Relaxed structures from a DFT study of these cases:
- the reaction Zr(NH3)* + NH3(g) → Zr(NH3)2* at the added Zr atom (originally bonded to 6 F) on β-ZrF4(100) with one added ZrF4 unit
- the reaction Zr(NH3)2* + 4 F* → ZrF4(NH3)2(g) at the added Zr atom (originally bonded to 6 F) on β-ZrF4(100) with one added ZrF4 unit
- the reaction Zr* + 4 F* → ZrF4(g) at the added Zr atom (originally bonded to 6 F) on β-ZrF4(100) with one added ZrF4 unit
- the reaction Zr* + 4 F* + 2 NH3(g) → ZrF4(NH3)2(g) at the added Zr atom (originally bonded to 6 F) on β-ZrF4(100) with one added ZrF4 unit
- the etch reaction ZrF4(s) + 2 NH3(g) → ZrF4(NH3)2(g) of bulk ZrF4 (C2/c)
- the added Zr atom (originally bonded to 6 F) carrying 1 NH3 on β-ZrF4(100) with one added ZrF4 unit
- the added Zr atom (originally bonded to 6 F) carrying 2 NH3 on β-ZrF4(100) with one added ZrF4 unit

They can include metastable forms and reference structures, such as a clean host or a free molecule. Learned potentials proposed many of the starting structures, and made any amorphous part.

A slab (132 F, 6 H, 2 N and 33 Zr atoms), relaxed in r2SCAN+rVV10 with the first 54 atoms held:
173
Lattice="12.5928 0 0 3.1541 12.1914 0 0 0 35" pbc="T T F"
F 8.293 0.229 6.013
F 3.203 1.425 6
F 3.574 6.325 6.014
F 11.076 7.521 6
F 10.513 4.226 6.604
F 6.764 6.041 6.618
F 5.794 10.322 6.604
F 14.638 12.137 6.617
F 1.495 4.386 6.896
F 9.369 10.482 6.896
F 5.878 0.895 7.079
F 13.751 6.991 7.079
F 4.005 3.724 7.285
F 11.879 9.819 7.285
Zr 4.113 1.719 7.613
Zr 2.83 5.574 7.57
Zr 11.987 7.815 7.613
Zr 10.704 11.67 7.57
F 10.845 2.102 8.087
F 6.126 8.197 8.088
F 8.74 5.354 8.188
F 4.021 11.45 8.188
F 11.486 5.972 8.32
F 6.767 12.068 8.32
F 4.787 5.819 8.4
F 12.66 11.915 8.4
Zr 11.532 0.152 8.48
Zr 10.416 4.125 8.471
Zr 6.812 6.248 8.48
Zr 5.697 10.221 8.471
F 7.436 0.999 9.049
F 2.662 2.151 9
F 2.717 7.094 9.049
F 10.536 8.247 9.001
F 0.376 1.393 9.327
F 5.309 2.244 9.284
F 8.855 3.015 9.265
F 12.305 3.808 9.312
F 6.688 4.335 9.289
F 8.249 7.488 9.327
F 13.182 8.34 9.285
F 4.135 9.111 9.265
F 7.586 9.904 9.312
F 14.561 10.431 9.289
F 2.225 4.56 9.396
F 10.1 10.656 9.396
F 10.72 0.757 10.428
Zr 7.088 2.545 10.386
Zr 1.327 2.974 10.4
F 10.132 5.055 10.414
F 6.001 6.853 10.428
Zr 2.369 8.641 10.386
Zr 9.201 9.069 10.4
F 5.413 11.15 10.414
F 6.202 0.961 11.442
F 1.829 1.187 11.448
F 11.02 9.47 11.412
F 8.641 1.639 11.485
F 3.095 3.333 11.483
F 5.62 3.494 11.545
F 8.032 4.05 11.458
F 13.384 4.642 11.54
F 14.06 7.065 11.459
F 9.712 7.3 11.456
F 3.924 7.742 11.509
F 3.317 10.143 11.473
F 12.288 2.449 11.565
F 7.559 8.555 11.569
F 13.511 9.564 11.566
F 8.689 10.732 11.551
Zr 9.383 5.391 12.339
F 7.489 6.186 12.349
Zr 4.666 11.483 12.342
F 12.218 0.088 12.373
Zr 10.607 1.463 12.364
F 10.305 3.489 12.372
Zr 5.896 7.56 12.373
F 5.579 9.584 12.402
F 6.668 11.803 12.744
F 5.08 5.701 12.766
F 11.388 5.698 12.771
F 12.976 11.776 12.753
F 4.603 1.792 13.144
F 2.674 5.158 13.115
Zr 12.153 9.916 13.15
F 10.574 11.327 13.114
Zr 4.299 3.816 13.155
Zr 13.389 5.979 13.176
Zr 8.676 12.09 13.168
F 12.476 7.898 13.251
F 10.363 8.977 13.74
F 2.226 7.341 13.938
F 1.517 0.641 13.964
F 6.873 1.29 13.976
F 9.289 1.79 13.961
F 2.669 2.814 14.041
F 13.082 4.006 14.016
F 8.637 4.308 13.993
F 9.356 6.706 13.984
F 4.618 7.906 14.029
F 14.128 9.754 14.047
F 8.27 10.203 14.029
F 11.801 1.853 14.081
F 6.212 3.668 14.059
F 7.116 7.926 14.097
F 3.944 10.417 14.077
F 4.853 0.24 15.141
Zr 0.987 2.295 15.12
Zr 7.822 2.735 15.111
F 4.121 4.6 15.081
F 12.798 6.208 15.117
Zr 8.902 8.45 15.086
Zr 3.069 8.8 15.093
F 12.014 10.621 15.09
F 10.794 7.753 15.839
F 8.194 0.92 16.137
F 9.604 3.129 16.129
F 13.889 8.255 16.136
F 9.796 10.081 16.059
F 0.206 0.651 16.178
F 3.524 7.058 16.239
F 2.628 1.398 16.251
F 6.076 2.325 16.259
F 1.893 3.82 16.252
F 4.832 9.24 16.295
F 7.479 4.378 16.366
F 8.403 6.914 16.438
F 7.481 9.214 16.407
F 12.162 3.04 16.476
F 15.224 10.244 16.535
F 13.34 11.875 16.936
Zr 3.335 5.125 17.019
Zr 4.539 1.184 17.069
F 5.399 5.464 17.097
Zr 12.362 7.236 17.106
Zr 11.228 11.238 17.092
F 11.48 5.39 17.241
F 14.07 5.974 17.308
F 6.26 0.073 17.424
F 4.045 3.19 17.398
F 12.151 9.422 17.424
F 6.86 11.462 17.38
Zr 15.134 11.839 17.828
Zr 10.699 3.472 17.934
Zr 7.29 5.778 17.88
F 6.249 7.584 17.913
Zr 6.008 9.669 17.907
F 4.489 11.29 18.079
F 9.18 4.916 18.199
F 10.553 7.571 18.293
F 11.771 1.551 18.472
F 9.953 10.12 18.536
F 9.319 2.351 18.616
F 3.464 5.322 18.89
F 11.749 11.807 18.852
F 4.392 1.181 18.954
F 12.959 7.432 18.955
F 7.63 9.501 19.179
F 6.707 4.729 19.334
F 8.223 6.994 19.357
F 4.938 9.212 19.404
F 14.585 10.945 19.406
F 11.456 4.085 19.587
Zr 9.501 8.591 19.76
H 12.341 8.88 20.027
H 11.684 10.364 20.206
H 10.069 5.878 20.514
H 11.492 6.636 20.541
N 11.578 9.386 20.483
N 10.518 6.738 20.82
H 11.72 9.336 21.485
F 9.021 9.043 21.551
H 10.477 6.752 21.833

A slab (132 F, 6 H, 2 N and 33 Zr atoms), relaxed in r2SCAN+rVV10 with the first 54 atoms held:
173
Lattice="12.5928 0 0 3.1541 12.1914 0 0 0 35" pbc="T T F"
F 8.293 0.229 6.013
F 3.203 1.425 6
F 3.574 6.325 6.014
F 11.076 7.521 6
F 10.513 4.226 6.604
F 6.764 6.041 6.618
F 5.794 10.322 6.604
F 14.638 12.137 6.617
F 1.495 4.386 6.896
F 9.369 10.482 6.896
F 5.878 0.895 7.079
F 13.751 6.991 7.079
F 4.005 3.724 7.285
F 11.879 9.819 7.285
Zr 4.113 1.719 7.613
Zr 2.83 5.574 7.57
Zr 11.987 7.815 7.613
Zr 10.704 11.67 7.57
F 10.845 2.102 8.087
F 6.126 8.197 8.088
F 8.74 5.354 8.188
F 4.021 11.45 8.188
F 11.486 5.972 8.32
F 6.767 12.068 8.32
F 4.787 5.819 8.4
F 12.66 11.915 8.4
Zr 11.532 0.152 8.48
Zr 10.416 4.125 8.471
Zr 6.812 6.248 8.48
Zr 5.697 10.221 8.471
F 7.436 0.999 9.049
F 2.662 2.151 9
F 2.717 7.094 9.049
F 10.536 8.247 9.001
F 0.376 1.393 9.327
F 5.309 2.244 9.284
F 8.855 3.015 9.265
F 12.305 3.808 9.312
F 6.688 4.335 9.289
F 8.249 7.488 9.327
F 13.182 8.34 9.285
F 4.135 9.111 9.265
F 7.586 9.904 9.312
F 14.561 10.431 9.289
F 2.225 4.56 9.396
F 10.1 10.656 9.396
F 10.72 0.757 10.428
Zr 7.088 2.545 10.386
Zr 1.327 2.974 10.4
F 10.132 5.055 10.414
F 6.001 6.853 10.428
Zr 2.369 8.641 10.386
Zr 9.201 9.069 10.4
F 5.413 11.15 10.414
F 11.007 9.472 11.421
F 6.198 0.965 11.451
F 1.82 1.188 11.45
F 8.64 1.641 11.483
F 3.101 3.323 11.478
F 5.618 3.488 11.547
F 8.03 4.052 11.464
F 14.083 7.061 11.464
F 9.712 7.302 11.456
F 3.93 7.747 11.508
F 13.501 9.582 11.534
F 3.315 10.144 11.476
F 8.694 10.745 11.536
F 12.283 2.451 11.561
F 13.388 4.632 11.555
F 7.561 8.557 11.572
Zr 9.385 5.395 12.343
Zr 4.665 11.482 12.347
F 12.213 0.088 12.384
Zr 10.607 1.467 12.362
F 10.302 3.491 12.372
F 7.494 6.192 12.357
Zr 5.896 7.56 12.373
F 5.583 9.585 12.406
F 6.669 11.816 12.736
F 12.968 11.781 12.743
F 5.082 5.699 12.767
F 11.389 5.699 12.751
F 2.677 5.151 13.109
Zr 12.169 9.913 13.135
F 10.568 11.301 13.144
F 4.605 1.791 13.179
Zr 4.297 3.813 13.154
Zr 13.384 5.98 13.188
F 12.5 7.901 13.19
Zr 8.678 12.083 13.172
F 10.422 8.941 13.784
F 1.515 0.636 13.97
F 6.878 1.288 13.966
F 9.294 1.793 13.958
F 2.646 2.816 14.023
F 8.648 4.322 14.007
F 9.375 6.726 13.988
F 2.222 7.296 13.981
F 4.605 7.899 14.022
F 14.162 9.724 13.993
F 8.231 10.153 13.95
F 11.811 1.877 14.072
F 6.223 3.677 14.051
F 13.087 4.05 14.072
F 7.096 7.916 14.113
F 3.954 10.416 14.081
Zr 0.986 2.291 15.129
Zr 7.823 2.741 15.109
F 4.123 4.577 15.089
F 12.675 6.292 15.095
Zr 8.889 8.472 15.078
Zr 3.07 8.792 15.094
F 12.108 10.615 15.08
F 4.861 0.197 15.154
F 9.792 10.268 15.829
F 8.177 0.91 16.117
F 9.59 3.1 16.144
F 10.664 7.842 16.053
F 13.892 8.26 16.113
F 0.202 0.653 16.179
F 2.649 1.368 16.24
F 6.052 2.305 16.227
F 1.924 3.758 16.284
F 3.539 7.062 16.265
F 4.846 9.25 16.276
F 7.459 4.344 16.397
F 8.324 6.89 16.37
F 12.158 3.055 16.473
F 7.549 9.241 16.463
F 15.215 10.258 16.513
Zr 3.342 5.113 17.027
Zr 11.215 11.216 17.019
F 13.308 11.893 16.996
Zr 4.543 1.172 17.071
F 5.397 5.459 17.13
Zr 12.384 7.252 17.144
F 14.053 5.93 17.201
F 11.465 5.429 17.253
F 4.061 3.169 17.442
F 12.179 9.434 17.401
F 6.859 11.454 17.411
F 6.265 0.083 17.464
Zr 15.126 11.837 17.833
Zr 7.309 5.791 17.889
F 6.239 7.597 17.913
Zr 5.985 9.661 17.907
Zr 10.716 3.494 17.953
F 4.484 11.28 18.077
F 9.179 4.909 18.186
F 9.9 9.959 18.2
F 11.797 1.536 18.463
F 10.725 7.512 18.62
F 9.363 2.348 18.665
F 13.237 7.552 18.847
F 3.407 5.319 18.896
F 11.614 11.709 18.866
F 4.429 1.128 18.979
F 8.302 7.082 19.245
F 7.573 9.542 19.25
F 6.712 4.804 19.38
F 4.915 9.214 19.407
F 14.571 10.956 19.418
F 11.614 4.025 19.537
Zr 9.498 8.719 19.753
H 12.321 8.521 20.126
H 12.007 10.112 20.06
H 8.55 11.407 20.297
H 10.168 11.481 20.29
N 11.665 9.235 20.455
N 9.383 10.928 20.634
H 11.748 9.294 21.464
F 9.308 8.25 21.594
H 9.371 10.983 21.647

A slab (132 F, 6 H, 2 N and 33 Zr atoms), relaxed in r2SCAN+rVV10 with the first 54 atoms held:
173
Lattice="12.5928 0 0 3.1541 12.1914 0 0 0 35" pbc="T T F"
F 8.293 0.229 6.013
F 3.203 1.425 6
F 3.574 6.325 6.014
F 11.076 7.521 6
F 10.513 4.226 6.604
F 6.764 6.041 6.618
F 5.794 10.322 6.604
F 14.638 12.137 6.617
F 1.495 4.386 6.896
F 9.369 10.482 6.896
F 5.878 0.895 7.079
F 13.751 6.991 7.079
F 4.005 3.724 7.285
F 11.879 9.819 7.285
Zr 4.113 1.719 7.613
Zr 2.83 5.574 7.57
Zr 11.987 7.815 7.613
Zr 10.704 11.67 7.57
F 10.845 2.102 8.087
F 6.126 8.197 8.088
F 8.74 5.354 8.188
F 4.021 11.45 8.188
F 11.486 5.972 8.32
F 6.767 12.068 8.32
F 4.787 5.819 8.4
F 12.66 11.915 8.4
Zr 11.532 0.152 8.48
Zr 10.416 4.125 8.471
Zr 6.812 6.248 8.48
Zr 5.697 10.221 8.471
F 7.436 0.999 9.049
F 2.662 2.151 9
F 2.717 7.094 9.049
F 10.536 8.247 9.001
F 0.376 1.393 9.327
F 5.309 2.244 9.284
F 8.855 3.015 9.265
F 12.305 3.808 9.312
F 6.688 4.335 9.289
F 8.249 7.488 9.327
F 13.182 8.34 9.285
F 4.135 9.111 9.265
F 7.586 9.904 9.312
F 14.561 10.431 9.289
F 2.225 4.56 9.396
F 10.1 10.656 9.396
F 10.72 0.757 10.428
Zr 7.088 2.545 10.386
Zr 1.327 2.974 10.4
F 10.132 5.055 10.414
F 6.001 6.853 10.428
Zr 2.369 8.641 10.386
Zr 9.201 9.069 10.4
F 5.413 11.15 10.414
F 6.199 0.962 11.441
F 1.829 1.188 11.448
F 11.02 9.471 11.412
F 8.64 1.639 11.485
F 3.096 3.334 11.482
F 5.621 3.493 11.546
F 8.032 4.049 11.459
F 13.385 4.64 11.54
F 14.06 7.064 11.458
F 9.712 7.301 11.456
F 3.923 7.742 11.509
F 3.317 10.143 11.473
F 12.288 2.449 11.566
F 7.56 8.555 11.569
F 13.512 9.564 11.565
F 8.69 10.732 11.55
Zr 9.383 5.391 12.339
F 7.49 6.186 12.348
Zr 4.666 11.483 12.343
F 12.218 0.088 12.373
Zr 10.607 1.463 12.364
F 10.305 3.488 12.371
Zr 5.897 7.56 12.373
F 5.58 9.584 12.402
F 6.669 11.804 12.743
F 5.08 5.701 12.765
F 11.388 5.698 12.77
F 12.975 11.776 12.752
F 4.602 1.793 13.149
F 2.675 5.159 13.116
Zr 12.153 9.915 13.15
F 10.573 11.327 13.115
Zr 4.298 3.816 13.155
Zr 13.389 5.98 13.176
F 12.475 7.898 13.248
Zr 8.677 12.09 13.168
F 10.365 8.977 13.741
F 2.224 7.343 13.935
F 1.517 0.639 13.965
F 6.875 1.293 13.971
F 9.291 1.79 13.961
F 2.664 2.815 14.034
F 13.08 4.01 14.019
F 8.64 4.308 13.994
F 9.356 6.707 13.984
F 4.617 7.906 14.028
F 14.127 9.754 14.047
F 8.268 10.2 14.026
F 11.802 1.853 14.081
F 6.214 3.671 14.058
F 7.114 7.924 14.097
F 3.944 10.417 14.077
F 4.861 0.235 15.142
Zr 0.986 2.295 15.119
Zr 7.822 2.735 15.11
F 4.121 4.594 15.082
F 12.796 6.213 15.116
Zr 8.901 8.452 15.086
Zr 3.069 8.8 15.092
F 12.014 10.62 15.091
F 10.791 7.756 15.843
F 8.191 0.919 16.135
F 9.602 3.126 16.132
F 13.892 8.255 16.137
F 9.793 10.084 16.057
F 0.21 0.652 16.179
F 2.634 1.397 16.245
F 3.522 7.053 16.234
F 6.075 2.325 16.256
F 1.893 3.815 16.253
F 4.828 9.235 16.299
F 7.479 4.378 16.366
F 8.402 6.916 16.439
F 7.477 9.214 16.403
F 12.161 3.041 16.475
F 15.222 10.248 16.529
F 13.34 11.88 16.933
Zr 3.335 5.123 17.02
Zr 4.539 1.183 17.07
F 5.399 5.464 17.096
Zr 12.363 7.237 17.106
Zr 11.227 11.238 17.092
F 11.478 5.391 17.237
F 14.069 5.97 17.306
F 6.262 0.074 17.429
F 4.046 3.19 17.402
F 12.152 9.422 17.421
F 6.859 11.462 17.377
Zr 15.131 11.84 17.826
Zr 10.701 3.474 17.935
Zr 7.289 5.779 17.88
F 6.247 7.585 17.914
Zr 6.007 9.669 17.908
F 4.487 11.285 18.078
F 9.18 4.917 18.199
F 10.558 7.568 18.299
F 11.771 1.55 18.472
F 9.959 10.119 18.534
F 9.323 2.354 18.624
F 3.464 5.325 18.889
F 11.754 11.807 18.851
F 4.388 1.178 18.954
F 12.966 7.435 18.951
F 7.636 9.503 19.173
F 6.707 4.732 19.335
F 8.222 6.996 19.356
F 4.95 9.218 19.416
F 14.582 10.938 19.399
F 11.463 4.091 19.584
Zr 9.503 8.592 19.76
H 12.342 8.868 20.033
H 11.692 10.356 20.206
H 10.038 5.88 20.542
H 11.475 6.612 20.539
N 11.581 9.38 20.484
N 10.506 6.736 20.829
F 9.021 9.05 21.55
H 11.718 9.33 21.488
H 10.48 6.764 21.843

A slab (132 F, 6 H, 2 N and 33 Zr atoms), relaxed in r2SCAN+rVV10 with the first 54 atoms held:
173
Lattice="12.5928 0 0 3.1541 12.1914 0 0 0 35" pbc="T T F"
F 8.293 0.229 6.013
F 3.203 1.425 6
F 3.574 6.325 6.014
F 11.076 7.521 6
F 10.513 4.226 6.604
F 6.764 6.041 6.618
F 5.794 10.322 6.604
F 14.638 12.137 6.617
F 1.495 4.386 6.896
F 9.369 10.482 6.896
F 5.878 0.895 7.079
F 13.751 6.991 7.079
F 4.005 3.724 7.285
F 11.879 9.819 7.285
Zr 4.113 1.719 7.613
Zr 2.83 5.574 7.57
Zr 11.987 7.815 7.613
Zr 10.704 11.67 7.57
F 10.845 2.102 8.087
F 6.126 8.197 8.088
F 8.74 5.354 8.188
F 4.021 11.45 8.188
F 11.486 5.972 8.32
F 6.767 12.068 8.32
F 4.787 5.819 8.4
F 12.66 11.915 8.4
Zr 11.532 0.152 8.48
Zr 10.416 4.125 8.471
Zr 6.812 6.248 8.48
Zr 5.697 10.221 8.471
F 7.436 0.999 9.049
F 2.662 2.151 9
F 2.717 7.094 9.049
F 10.536 8.247 9.001
F 0.376 1.393 9.327
F 5.309 2.244 9.284
F 8.855 3.015 9.265
F 12.305 3.808 9.312
F 6.688 4.335 9.289
F 8.249 7.488 9.327
F 13.182 8.34 9.285
F 4.135 9.111 9.265
F 7.586 9.904 9.312
F 14.561 10.431 9.289
F 2.225 4.56 9.396
F 10.1 10.656 9.396
F 10.72 0.757 10.428
Zr 7.088 2.545 10.386
Zr 1.327 2.974 10.4
F 10.132 5.055 10.414
F 6.001 6.853 10.428
Zr 2.369 8.641 10.386
Zr 9.201 9.069 10.4
F 5.413 11.15 10.414
F 6.207 0.967 11.447
F 11.009 9.447 11.425
F 1.84 1.191 11.457
F 8.643 1.63 11.48
F 3.095 3.355 11.485
F 5.617 3.502 11.539
F 8.038 4.035 11.462
F 14.066 7.066 11.453
F 9.712 7.303 11.457
F 3.925 7.74 11.513
F 3.316 10.138 11.481
F 12.291 2.451 11.57
F 13.404 4.637 11.556
F 7.553 8.556 11.551
F 13.507 9.58 11.553
F 8.679 10.732 11.55
Zr 9.385 5.392 12.33
F 7.49 6.176 12.319
F 12.228 0.092 12.361
Zr 10.609 1.467 12.361
F 10.308 3.488 12.368
Zr 5.894 7.559 12.376
F 5.581 9.586 12.403
Zr 4.668 11.479 12.351
F 5.08 5.703 12.802
F 11.389 5.694 12.769
F 6.673 11.791 12.766
F 12.998 11.783 12.764
F 10.594 11.335 13.048
F 4.611 1.795 13.137
Zr 12.164 9.92 13.131
Zr 4.294 3.812 13.16
F 2.676 5.166 13.186
Zr 13.387 5.989 13.196
F 12.465 7.897 13.215
Zr 8.686 12.093 13.165
F 10.425 9.004 13.843
F 2.219 7.398 13.902
F 1.506 0.62 13.984
F 6.876 1.246 14.041
F 9.276 1.805 13.95
F 2.639 2.795 14.004
F 6.239 3.645 14.025
F 13.056 4.003 14.025
F 8.646 4.332 13.988
F 9.361 6.717 13.97
F 7.153 7.921 14.035
F 11.79 1.828 14.094
F 4.637 7.933 14.056
F 14.083 9.756 14.076
F 8.371 10.229 14.07
F 3.936 10.401 14.093
F 4.813 0.27 15.126
Zr 0.977 2.298 15.117
Zr 7.83 2.769 15.109
F 4.152 4.48 15.117
F 12.823 6.227 15.12
Zr 8.91 8.41 15.113
Zr 3.055 8.798 15.127
F 11.991 10.716 15.067
F 10.737 7.648 15.879
F 9.612 3.171 16.103
F 3.482 6.971 16.139
F 0.245 0.668 16.233
F 8.245 0.976 16.18
F 1.891 3.812 16.246
F 13.921 8.249 16.216
F 7.305 9.218 16.172
F 2.639 1.42 16.251
F 6.089 2.329 16.279
F 7.456 4.399 16.343
F 9.774 9.96 16.276
F 12.15 3.056 16.47
F 8.296 6.937 16.454
F 4.7 9.15 16.486
F 15.138 10.361 16.453
Zr 4.54 1.205 17.041
Zr 3.32 5.118 17.036
Zr 11.235 11.264 17.003
F 5.379 5.531 17.084
Zr 12.324 7.264 17.209
F 11.466 5.403 17.342
F 14.057 5.96 17.35
F 12.092 9.427 17.345
F 6.859 11.472 17.306
F 13.261 11.885 17.263
F 9.385 12.184 17.327
F 4.039 3.182 17.466
Zr 10.694 3.439 17.938
Zr 7.265 5.749 17.94
Zr 6.176 9.653 17.883
Zr 15.197 11.822 17.886
F 6.184 7.604 18.082
F 4.501 11.108 18.118
F 9.144 4.826 18.188
F 10.485 7.717 18.355
F 11.846 1.546 18.481
F 9.35 2.219 18.538
F 8.178 9.346 18.546
F 4.484 1.089 18.938
F 3.482 5.354 18.898
F 11.184 11.342 18.898
F 12.925 7.448 19.004
F 6.621 4.523 19.218
F 8.178 6.834 19.398
F 14.753 10.997 19.517
F 11.4 3.992 19.628
F 5.949 9.756 19.771
Zr 9.47 8.473 20.066
H 9.338 11.378 20.113
H 10.388 5.698 20.505
F 11.137 9.208 20.647
H 11.617 6.76 20.659
N 8.909 10.674 20.709
H 7.908 10.844 20.729
N 10.634 6.61 20.88
H 9.268 10.824 21.646
F 8.503 8.173 21.694
H 10.545 6.557 21.889

A molecule (4 F, 6 H, 2 N and 1 Zr atoms), relaxed in r2SCAN+rVV10:
13
pbc="F F F"
Zr 0.987 -0.212 0.236
F -0.074 -1.844 0.426
F 0.84 1.679 -0.243
F 1.869 -0.115 1.952
F 2.41 -0.801 -0.929
N -0.928 0.54 1.576
H -0.567 0.61 2.522
H -1.702 -0.113 1.598
H -1.276 1.456 1.319
N -0.28 -0.281 -1.865
H -1.043 -0.948 -1.868
H 0.393 -0.591 -2.558
H -0.628 0.621 -2.166
